Relaxed surfaces of IrCo3Sb6Se3Ge3 (R-3)

Miller indices refer to the conventional cell with roughly a = 12.4 Å, c = 15.2 Å. A slab's termination, or an adsorbate's site, needn't be the most stable one. Unless it was free, the lattice is the bulk crystal's, which may come from another functional.

A (10-11) slab (6 Co, 6 Ge, 2 Ir, 12 Sb and 6 Se atoms), relaxed in RPBE:
32
Lattice="8.9373 0 0 0.0167 8.9373 0 0 0 23.2657" pbc="T T F"
Sb 6.805 1.479 7.138
Sb 6.795 7.415 7.243
Sb 8.863 2.999 8.441
Sb 0.017 5.987 8.505
Se 3.282 4.566 8.888
Ge 5.816 4.513 9.347
Ir 2.273 2.393 9.512
Co 2.308 6.569 9.537
Co 6.626 2.365 9.591
Co 6.691 6.628 9.695
Sb 1.461 8.885 10.013
Sb 7.484 0.042 10.269
Se 4.506 1.414 10.305
Ge 4.508 7.337 10.283
Se 1.311 3.186 11.607
Ge 1.583 5.883 11.615
Ge 7.421 3.105 11.651
Se 7.693 5.802 11.658
Sb 1.504 0.008 12.997
Ge 4.496 1.65 12.982
Se 4.498 7.573 12.96
Sb 7.543 0.102 13.252
Co 2.313 2.359 13.571
Co 6.696 2.418 13.728
Co 2.378 6.622 13.675
Ir 6.732 6.594 13.754
Ge 3.188 4.475 13.919
Se 5.722 4.421 14.378
Sb 0.05 3 14.761
Sb 0.141 5.989 14.824
Sb 2.209 1.572 16.022
Sb 2.199 7.508 16.127

A (10-11) slab with H added as an adsorbate (6 Co, 6 Ge, 1 H, 2 Ir, 12 Sb and 6 Se atoms), relaxed in RPBE with the first 18 atoms held:
33
Lattice="8.9373 0 0 0.0167 8.9373 0 0 0 23.2657" pbc="T T F"
Sb 6.805 1.479 5.888
Sb 6.795 7.415 5.993
Sb 8.863 2.999 7.191
Sb 0.017 5.987 7.255
Se 3.282 4.566 7.638
Ge 5.816 4.513 8.097
Ir 2.273 2.393 8.262
Co 6.626 2.365 8.341
Co 2.308 6.569 8.287
Co 6.691 6.628 8.445
Sb 1.461 8.885 8.763
Sb 7.484 0.042 9.019
Ge 4.508 7.337 9.033
Se 4.506 1.414 9.055
Ge 7.421 3.105 10.401
Se 1.311 3.186 10.357
Se 7.693 5.802 10.408
Ge 1.583 5.883 10.365
Ge 4.497 1.656 11.728
Se 4.508 7.58 11.717
Sb 1.5 0.012 11.756
Sb 7.53 0.129 12.018
Co 2.311 2.371 12.316
Co 2.381 6.627 12.422
Co 6.695 2.445 12.48
Ge 3.22 4.484 12.676
Ir 6.705 6.678 12.658
Se 5.709 4.423 13.189
Sb 0.045 3.036 13.517
Sb 0.145 6.025 13.616
H 6.201 7.218 14.077
Sb 2.189 1.585 14.762
Sb 2.241 7.486 14.879

A (10-11) slab with H added as an adsorbate (6 Co, 6 Ge, 1 H, 2 Ir, 12 Sb and 6 Se atoms), relaxed in RPBE with the first 18 atoms held:
33
Lattice="8.9373 0 0 0.0167 8.9373 0 0 0 23.2657" pbc="T T F"
Sb 6.805 1.479 5.888
Sb 6.795 7.415 5.993
Sb 8.863 2.999 7.191
Sb 0.017 5.987 7.255
Se 3.282 4.566 7.638
Ge 5.816 4.513 8.097
Ir 2.273 2.393 8.262
Co 6.626 2.365 8.341
Co 2.308 6.569 8.287
Co 6.691 6.628 8.445
Sb 1.461 8.885 8.763
Sb 7.484 0.042 9.019
Ge 4.508 7.337 9.033
Se 4.506 1.414 9.055
Ge 7.421 3.105 10.401
Se 1.311 3.186 10.357
Se 7.693 5.802 10.408
Ge 1.583 5.883 10.365
Se 4.496 7.58 11.716
Sb 1.499 0.009 11.753
Ge 4.503 1.663 11.786
Sb 7.535 0.09 12.008
Co 2.301 2.364 12.327
Co 2.372 6.62 12.429
Ir 6.727 6.579 12.499
Co 6.653 2.361 12.556
Ge 3.189 4.475 12.697
Se 5.711 4.439 13.178
Sb 0.029 2.953 13.554
Sb 0.133 5.959 13.574
H 5.934 1.625 13.675
Sb 2.226 1.582 14.785
Sb 2.173 7.507 14.876
